Relaxed structures: TiAl on InAs(110)

The contact is strained to fit the semiconductor's face, in one or more orientations, and the learned potential PET-MAD chose the terminations. DFT then relaxed each cell, with the semiconductor's middle held.

A periodic cell with two interfaces (Al21As27In23Ti25), relaxed in r2SCAN:
96
Lattice="4.319 6.1079 0 -4.319 6.1079 0 1.5145 -3.1493 39.914" pbc="T T T"
In 0 0 1.08
In 0 6.108 1.08
As -2.16 7.635 1.08
As 2.16 7.635 1.08
In -2.16 3.054 3.239
In 2.159 3.054 3.239
As 0 4.581 3.239
As 0 10.689 3.239
In 0 0 5.399
In 0 6.108 5.399
As -2.16 7.635 5.399
As 2.16 7.635 5.399
In 2.248 3.19 7.379
In -2.15 3.059 7.552
As 0.009 4.612 7.584
As 0.069 10.829 7.816
In 2.497 6.859 9.225
As 1.807 1.489 9.41
In 0.598 4.001 10.143
In -0.024 7.552 10.355
Ti 0.465 -0.455 10.471
As 3.311 3.893 11.699
As -1.534 5.37 11.721
As -0.967 1.506 11.832
Ti 1.652 1.758 12.107
Ti 1.485 5.666 12.236
Ti 1.404 9.392 12.442
Al -0.151 3.493 13.416
Al 4.179 5.606 13.407
Al -0.213 7.493 13.507
Ti 2.457 3.526 14.188
Ti -1.929 5.48 14.283
Ti 2.377 7.529 14.327
Al 0.761 1.477 15.113
Al 0.711 5.496 15.144
Al 0.716 9.579 15.181
Ti -0.98 3.453 16.073
Ti 3.359 5.532 16.052
Ti -0.973 7.539 16.096
Al 1.615 3.481 16.938
Al -2.708 5.51 16.969
Al 1.603 7.537 16.991
Ti -0.114 1.445 17.864
Ti -0.126 5.493 17.878
Ti -0.12 9.588 17.885
Al 2.488 1.432 18.758
Al -1.834 3.466 18.783
Al 2.486 5.512 18.761
Ti 0.791 3.459 19.644
Ti 0.779 -0.589 19.654
Ti 0.764 7.536 19.658
Al -0.956 1.444 20.593
Al 3.373 3.481 20.553
Al -0.951 5.483 20.559
Ti 1.652 1.437 21.478
Ti -2.707 3.481 21.485
Ti 1.629 5.49 21.461
Al -0.068 3.448 22.383
Al 4.242 5.54 22.388
Al -0.044 7.532 22.359
Ti 2.641 3.461 23.213
Ti -1.709 5.489 23.241
Ti 2.529 7.57 23.351
Al 0.755 1.443 24.123
Al 0.821 5.449 24.091
Al 0.808 9.644 24.175
Ti -0.873 7.501 25.055
Ti 3.374 5.506 25.329
Ti -0.94 3.635 25.412
As 1.659 3.32 25.637
As 1.609 -0.434 25.688
As 1.62 7.649 25.884
As -0.563 4.565 27.94
As 3.72 4.696 27.946
In 1.533 9.242 28.187
In 1.624 3.241 28.459
In -0.634 5.993 30.173
In 3.693 6.059 30.175
As 1.51 7.545 30.204
As 1.559 1.408 30.289
As -0.634 4.481 32.345
As 3.693 4.522 32.337
In 1.546 2.985 32.401
In 1.514 9.069 32.363
As 1.514 1.432 34.515
In -0.645 6.013 34.515
In 3.674 6.013 34.515
As 1.514 7.54 34.515
In 1.514 2.959 36.675
As -0.645 4.486 36.675
As 3.674 4.486 36.675
In 1.514 9.067 36.675
As 1.514 1.432 38.834
In -0.645 6.013 38.834
In 3.674 6.013 38.834
As 1.514 7.54 38.834

A periodic cell with two interfaces (Al37As56In54Ti46), relaxed in r2SCAN:
193
Lattice="8.6379 0 0 0 12.2159 0 -2.6842 2.7 41.8088" pbc="T T T"
As 2.16 1.527 1.08
As 6.478 1.527 1.08
In 0 6.108 1.08
In 4.319 6.108 1.08
As 2.16 7.635 1.08
As 6.478 7.635 1.08
In 0 12.216 1.08
In 4.319 12.216 1.08
In 2.159 3.054 3.239
In 6.478 3.054 3.239
As 0 4.581 3.239
As 4.319 4.581 3.239
In 2.159 9.162 3.239
In 6.478 9.162 3.239
As 0 10.689 3.239
As 4.319 10.689 3.239
As 2.159 1.527 5.399
As 6.478 1.527 5.399
In 0 6.108 5.399
In 4.319 6.108 5.399
As 2.159 7.635 5.399
As 6.478 7.635 5.399
In 0 12.216 5.399
In 4.319 12.216 5.399
In 6.454 3.145 7.494
In 2.135 9.122 7.545
In 6.521 9.138 7.547
As 4.325 10.624 7.527
In 2.161 3.004 7.625
As 0.02 4.59 7.572
As 4.283 4.63 7.608
As 0.011 10.697 7.565
In -0.037 6.243 9.647
As 2.214 7.612 9.727
In 4.282 12.152 9.667
As 6.147 1.844 9.802
In 4.427 6.164 9.804
As 6.503 7.802 9.8
As 2.164 1.562 9.92
In 0.421 11.594 10.047
In 4.388 3.128 11.246
In 1.955 9.671 11.4
In 7.024 9.947 11.46
In -0.588 1.599 11.605
In -0.02 4.497 11.823
As 4.419 10.608 12.219
Ti 1.985 2.462 12.469
In 4.323 5.707 12.725
In 4.231 12.996 13.469
As 1.737 4.619 13.905
As 1.58 8.647 13.937
Al 4.284 8.647 13.881
As 6.928 4.666 13.975
As 7.025 8.633 13.974
As 1.45 12.69 13.954
As 7.049 12.783 13.987
Ti -0.027 6.63 14.916
Ti -0.065 10.702 14.941
Ti -0.032 2.614 14.959
Ti 5.693 10.772 15.02
Ti 5.737 2.629 15.102
Ti 2.892 6.603 15.082
Ti 5.678 6.62 15.116
Ti 2.848 10.76 15.08
Ti 2.782 2.588 15.195
Al 1.4 4.633 16.547
Al 4.28 4.609 16.535
Al 1.412 8.696 16.549
Al 4.29 8.714 16.539
Al 7.162 8.696 16.547
Al 4.284 12.767 16.539
Al 7.18 4.633 16.555
Al 1.389 12.758 16.558
Al 7.162 12.775 16.558
Ti -0.024 2.596 17.818
Ti -0.029 6.656 17.811
Ti -0.028 10.733 17.817
Ti 2.843 2.585 17.922
Ti 5.731 2.586 17.893
Ti 2.849 6.663 17.894
Ti 5.731 6.656 17.9
Ti 2.844 10.734 17.902
Ti 5.731 10.743 17.877
Al 1.401 4.63 19.291
Al 4.288 4.622 19.293
Al 7.183 4.625 19.297
Al 1.401 8.694 19.285
Al 4.294 8.699 19.286
Al 7.177 8.695 19.28
Al 1.395 12.765 19.29
Al 4.293 12.767 19.296
Al 7.181 12.768 19.285
Ti -0.028 2.587 20.664
Ti 2.853 2.589 20.704
Ti 5.733 2.589 20.69
Ti -0.027 6.663 20.668
Ti 2.851 6.66 20.687
Ti 5.732 6.656 20.689
Ti -0.028 10.732 20.659
Ti 2.854 10.735 20.687
Ti 5.728 10.736 20.673
Al 1.406 4.617 22.05
Al 7.171 12.766 22.05
Al 4.299 4.624 22.077
Al 7.169 4.616 22.085
Al 1.41 8.705 22.085
Al 4.288 8.7 22.058
Al 7.175 8.706 22.053
Al 1.412 12.771 22.06
Al 4.294 12.768 22.093
Ti -0.036 2.566 23.466
Ti 2.862 2.583 23.492
Ti 5.731 2.564 23.498
Ti -0.036 6.67 23.454
Ti 2.844 6.653 23.469
Ti 5.742 6.675 23.477
Ti 5.732 10.737 23.463
Ti -0.022 10.752 23.472
Ti 2.847 10.756 23.495
Al 1.387 4.607 24.767
Al 4.335 4.623 24.795
Al -1.439 8.724 24.786
Al 4.261 8.704 24.771
Al -1.488 12.749 24.8
Al 1.449 12.787 24.816
Al -1.491 4.606 24.859
Al 1.422 8.72 24.867
Al 4.302 12.757 24.878
Ti -0.041 2.515 26.295
Ti 2.86 6.568 26.314
Ti -0.024 6.676 26.26
Ti 5.717 6.785 26.338
Ti 5.75 10.687 26.286
Ti 0.009 10.827 26.321
Ti 5.728 2.506 26.402
Ti 2.876 2.636 26.355
Ti 2.876 10.795 26.368
As 1.309 4.622 27.269
As 4.172 8.679 27.276
As -1.373 8.75 27.413
As -1.502 12.714 27.361
As 1.539 12.849 27.437
As 4.384 4.646 27.467
In -1.464 4.75 27.766
In 1.393 8.628 27.763
In 4.361 12.792 28.135
As 3.981 10.654 29.791
In 1.482 2.745 29.991
As 3.71 4.211 29.99
In 6.476 9.563 30.124
In 5.638 2.416 30.178
As -0.847 3.987 30.178
In 1.383 9.654 30.365
As 5.943 7.463 31.909
In -0.395 11.529 31.929
In 3.776 5.935 32.034
As 1.584 7.414 31.985
In -0.59 5.877 32.094
As 1.604 13.344 32.096
In 3.803 11.854 32.162
As 6.077 13.157 32.271
In 1.644 2.732 34.227
In 6.001 2.725 34.244
As -0.506 4.285 34.231
As 3.821 4.275 34.172
In 5.942 8.781 34.218
In 1.595 8.761 34.251
As -0.537 10.302 34.29
As 3.756 10.284 34.286
In -0.525 5.754 36.41
In 3.794 5.754 36.41
As 1.635 7.281 36.41
As 5.954 7.281 36.41
In -0.525 11.862 36.41
In 3.794 11.862 36.41
As 1.635 13.389 36.41
As 5.954 13.389 36.41
In 1.635 2.7 38.57
In 5.954 2.7 38.57
As -0.525 4.227 38.57
As 3.794 4.227 38.57
In 1.635 8.808 38.57
In 5.954 8.808 38.57
As -0.525 10.335 38.57
As 3.794 10.335 38.57
In -0.525 5.754 40.729
In 3.794 5.754 40.729
As 1.635 7.281 40.729
As 5.954 7.281 40.729
In -0.525 11.862 40.729
In 3.794 11.862 40.729
As 1.635 13.389 40.729
As 5.954 13.389 40.729

A periodic cell with two interfaces (Al36As53In50Ti46), relaxed in r2SCAN:
185
Lattice="8.6379 0 0 0 12.2159 0 -2.9403 0.8441 39.5878" pbc="T T T"
As 2.159 1.527 1.08
As 6.478 1.527 1.08
In 0 6.108 1.08
In 4.319 6.108 1.08
As 2.159 7.635 1.08
As 6.478 7.635 1.08
In 0 12.216 1.08
In 4.319 12.216 1.08
In 2.16 3.054 3.239
In 6.478 3.054 3.239
As 0 4.581 3.239
As 4.319 4.581 3.239
In 2.16 9.162 3.239
In 6.478 9.162 3.239
As 0 10.689 3.239
As 4.319 10.689 3.239
As 2.16 1.527 5.399
As 6.478 1.527 5.399
In 0 6.108 5.399
In 4.319 6.108 5.399
As 2.16 7.635 5.399
As 6.478 7.635 5.399
In 0 12.216 5.399
In 4.319 12.216 5.399
As 0.014 4.35 7.411
In 6.52 9.346 7.41
As 4.207 10.601 7.439
As 4.327 4.494 7.535
In 1.917 9.23 7.537
In 2.248 2.881 7.74
In 6.443 2.893 7.732
As -0.058 10.99 7.765
In 4.92 0.194 9.109
In -0.219 6.259 9.128
As 6.219 7.644 9.358
In 3.992 6.153 9.539
As 1.836 7.743 9.676
As 2.691 1.573 10.321
As 7.383 2.488 10.41
In 0.403 12.207 10.359
In 0.889 3.67 11.178
Ti 5.108 1.892 11.261
In 7.163 8.88 11.461
As 4.47 4.42 11.795
As 5.97 11.601 11.833
As -0.426 6.088 11.938
As 2.291 10.395 11.898
As 3.472 7.433 12.122
Ti 1.105 8.205 12.684
Ti 7.626 1.301 12.798
Ti 6.836 3.94 12.835
Ti 2.817 2.666 12.906
Ti -0.055 10.893 12.899
Ti 3.639 12.276 12.914
Ti 2.046 5.43 13.037
Ti 5.69 6.61 13.01
Ti 4.615 9.527 13.006
Al 5.247 2.001 14.205
Al 1.343 0.684 14.346
Al 0.486 3.341 14.349
Al 7.134 8.771 14.329
Al -0.467 6.062 14.444
Al 2.32 10.197 14.45
Al 6.173 11.504 14.408
Al 4.342 4.665 14.458
Al 3.353 7.434 14.569
Ti -1.032 1.323 15.709
Ti 2.868 2.675 15.728
Ti 6.713 4.023 15.718
Ti 0.907 8.111 15.721
Ti 3.801 12.209 15.736
Ti 1.896 5.372 15.803
Ti 5.784 6.749 15.785
Ti 4.769 9.489 15.796
Ti -0.074 10.833 15.753
Al 1.39 0.648 17.125
Al 5.25 2.013 17.116
Al 0.447 3.343 17.135
Al 7.175 8.796 17.15
Al 4.304 4.707 17.179
Al -0.495 6.069 17.175
Al 3.326 7.434 17.21
Al 2.35 10.153 17.168
Al 6.201 11.524 17.168
Ti -0.993 1.335 18.525
Ti 2.834 2.67 18.524
Ti 6.695 4.045 18.538
Ti 0.918 8.108 18.549
Ti 3.808 12.186 18.529
Ti 1.877 5.385 18.57
Ti 5.745 6.764 18.566
Ti 4.78 9.477 18.559
Ti -0.041 10.827 18.551
Al 1.402 0.647 19.916
Al 5.241 2.005 19.903
Al 0.442 3.359 19.945
Al 4.284 4.721 19.924
Al -0.513 6.077 19.936
Al 2.369 10.152 19.921
Al 6.211 11.517 19.934
Al 3.324 7.43 19.955
Al -1.459 8.8 19.952
Ti -1 1.328 21.345
Ti 2.836 2.699 21.32
Ti 6.681 4.05 21.332
Ti 0.929 8.111 21.342
Ti 4.789 9.47 21.339
Ti 3.802 12.18 21.347
Ti 1.869 5.394 21.367
Ti 5.729 6.765 21.351
Ti -0.017 10.831 21.362
Al 1.412 0.691 22.644
Al 5.226 1.993 22.624
Al 2.381 10.15 22.646
Al 0.419 3.372 22.734
Al 4.266 4.744 22.651
Al -0.513 6.081 22.674
Al 3.326 7.433 22.698
Al -1.453 8.805 22.706
Al 6.22 11.495 22.69
Ti 6.6 4.028 24.117
Ti 0.993 8.135 24.132
Ti 4.733 9.482 24.121
Ti -1.038 1.342 24.168
Ti 2.877 2.771 24.158
Ti 1.918 5.422 24.229
Ti 5.657 6.727 24.159
Ti 3.76 12.187 24.21
Ti 0.073 10.932 24.256
As 1.431 0.854 25.196
As 5.211 1.984 25.221
As -0.59 6.067 25.224
As 2.462 10.055 25.221
As 4.279 4.76 25.253
As 6.197 11.448 25.265
In -1.497 8.818 25.55
In 0.467 3.492 25.764
In 3.438 7.452 25.906
In 0.354 10.927 27.198
In 1.132 6.75 27.483
As -0.582 2.238 27.842
In 5.405 1.794 28.094
As -0.92 8.39 28.102
In 2.02 1.625 28.23
In 5.047 7.702 28.295
As 5.614 5.47 29.744
As 1.59 11.437 29.746
As 5.736 11.714 29.746
In 3.597 3.719 29.755
In -0.758 4.016 29.807
As 1.487 5.418 29.773
In 3.809 9.866 29.796
In -0.787 10.165 30.133
In 1.375 0.842 32.003
In 5.704 0.841 32.019
As -0.784 2.417 31.982
As 3.538 2.36 32.042
In 1.42 6.945 31.991
In 5.647 6.882 32.001
As -0.795 8.415 32.086
As 3.554 8.489 32.061
In -0.781 3.898 34.189
In 3.538 3.898 34.189
As 1.379 5.425 34.189
As 5.698 5.425 34.189
In -0.781 10.006 34.189
In 3.538 10.006 34.189
As 1.379 11.533 34.189
As 5.698 11.533 34.189
In 1.379 0.844 36.349
In 5.698 0.844 36.349
As -0.781 2.371 36.349
As 3.538 2.371 36.349
In 1.379 6.952 36.349
In 5.698 6.952 36.349
As -0.781 8.479 36.349
As 3.538 8.479 36.349
In -0.781 3.898 38.508
In 3.538 3.898 38.508
As 1.379 5.425 38.508
As 5.698 5.425 38.508
In -0.781 10.006 38.508
In 3.538 10.006 38.508
As 1.379 11.533 38.508
As 5.698 11.533 38.508

A periodic cell with two interfaces (Al31As41In38Ti41), relaxed in r2SCAN:
151
Lattice="0 6.1079 0 -12.9569 0 0 -0.0841 0.5389 42.216" pbc="T T T"
As -10.797 1.527 1.08
As -6.478 1.527 1.08
As -2.159 1.527 1.08
In -12.957 6.108 1.08
In -8.638 6.108 1.08
In -4.319 6.108 1.08
In -10.797 3.054 3.239
In -6.478 3.054 3.239
In -2.159 3.054 3.239
As -12.957 4.581 3.239
As -8.638 4.581 3.239
As -4.319 4.581 3.239
As -10.797 1.527 5.399
As -6.478 1.527 5.399
As -2.159 1.527 5.399
In -12.957 6.108 5.399
In -8.638 6.108 5.399
In -4.319 6.108 5.399
As -4.372 4.496 7.447
In -2.159 3.082 7.519
In -6.573 3.02 7.576
In -10.712 3.104 7.558
As -12.933 4.624 7.566
As -8.617 4.713 7.694
In -12.945 0.32 9.557
In -4.264 5.942 9.64
As -6.513 1.344 9.675
As -2.289 1.592 9.686
As -10.782 1.788 9.87
In -8.806 6.1 10.171
In -3.011 3.69 11.27
In -10.638 4.122 11.316
As -0.516 4.678 11.57
In -5.742 2.82 11.716
In -8.128 0.272 13.259
In -1.197 6.266 13.585
Al -12.948 3.683 13.842
As -5.31 1.171 13.912
As -11.708 1.476 13.95
As -2.418 2.605 13.929
As -3.91 5.111 13.891
As -6.947 3.769 13.953
As -10.447 4.696 14.068
Ti -4.626 3.168 15.611
Ti -9.847 0.672 15.733
Ti -3.278 0.769 15.744
Ti -7.265 1.897 15.715
Ti -5.969 5.539 15.716
Ti -8.59 4.341 15.798
Ti -1.954 4.391 15.81
Ti -0.685 1.924 15.892
Ti -11.134 3.097 15.907
Ti -12.37 5.598 15.864
Al -5.276 1.318 17.73
Al -3.993 4.981 17.743
Al -9.145 2.499 17.793
Al -2.7 2.557 17.789
Al -6.568 3.736 17.753
Al -7.859 6.185 17.765
Al -1.403 6.204 17.82
Al -11.742 1.29 17.877
Al -0.097 3.765 17.865
Al -10.441 4.975 17.851
Ti -9.771 0.687 19.844
Ti -3.362 0.715 19.8
Ti -7.198 1.909 19.793
Ti -0.762 1.929 19.845
Ti -11.083 3.131 19.832
Ti -4.645 3.15 19.813
Ti -8.481 4.345 19.825
Ti -2.069 4.38 19.807
Ti -12.405 5.586 19.844
Ti -5.921 5.581 19.79
Al -11.743 1.317 21.856
Al -5.284 1.306 21.867
Al -9.128 2.521 21.867
Al -2.707 2.542 21.859
Al -6.56 3.747 21.874
Al -0.108 3.751 21.855
Al -10.438 4.962 21.861
Al -3.997 4.986 21.863
Al -7.83 6.189 21.87
Al -1.422 6.204 21.855
Ti -12.417 5.59 23.848
Ti -9.783 0.683 23.888
Ti -3.356 0.713 23.923
Ti -0.768 1.936 23.874
Ti -11.089 3.135 23.901
Ti -4.628 3.147 23.932
Ti -8.482 4.343 23.9
Ti -2.068 4.39 23.903
Ti -7.19 1.9 23.969
Ti -5.909 5.58 23.958
Al -11.77 1.273 25.844
Al -9.143 2.493 25.925
Al -2.698 2.573 25.937
Al -0.113 3.793 25.854
Al -10.45 4.981 25.859
Al -1.398 6.233 25.903
Al -5.245 1.325 26.002
Al -6.549 3.729 25.964
Al -3.972 4.981 25.991
Al -7.869 6.148 25.952
Ti -11.147 3.108 27.727
Ti -0.731 1.996 27.848
Ti -9.875 0.639 27.932
Ti -7.222 1.87 27.93
Ti -12.41 5.61 27.908
Ti -3.268 0.767 27.975
Ti -8.553 4.285 27.952
Ti -1.953 4.441 27.966
Ti -5.946 5.531 27.951
Ti -4.569 3.156 28.086
As -10.52 4.673 29.548
As -11.735 1.507 29.627
As -6.647 3.573 29.764
As -2.497 2.73 29.863
In -1.283 6.263 30.13
Ti -12.811 3.666 30.248
In -7.911 6.34 30.215
In -4.472 5.903 30.273
In -10.79 3.669 32.282
As -0.285 5.199 32.399
In -2.313 3.491 32.54
In -6.635 3.673 32.5
As -8.687 5.307 32.571
As -4.409 5.054 32.704
As -6.564 2.09 34.631
As -10.878 2.163 34.572
In -12.971 0.544 34.662
In -8.738 0.626 34.742
In -4.41 0.591 34.731
As -2.209 2.009 34.688
In -10.881 3.593 36.817
In -6.562 3.593 36.817
In -2.244 3.593 36.817
As -8.722 5.12 36.817
As -4.403 5.12 36.817
As -0.084 5.12 36.817
In -8.722 0.539 38.977
In -4.403 0.539 38.977
In -0.084 0.539 38.977
As -10.881 2.066 38.977
As -6.562 2.066 38.977
As -2.244 2.066 38.977
In -10.881 3.593 41.136
In -6.562 3.593 41.136
In -2.244 3.593 41.136
As -8.722 5.12 41.136
As -4.403 5.12 41.136
As -0.084 5.12 41.136
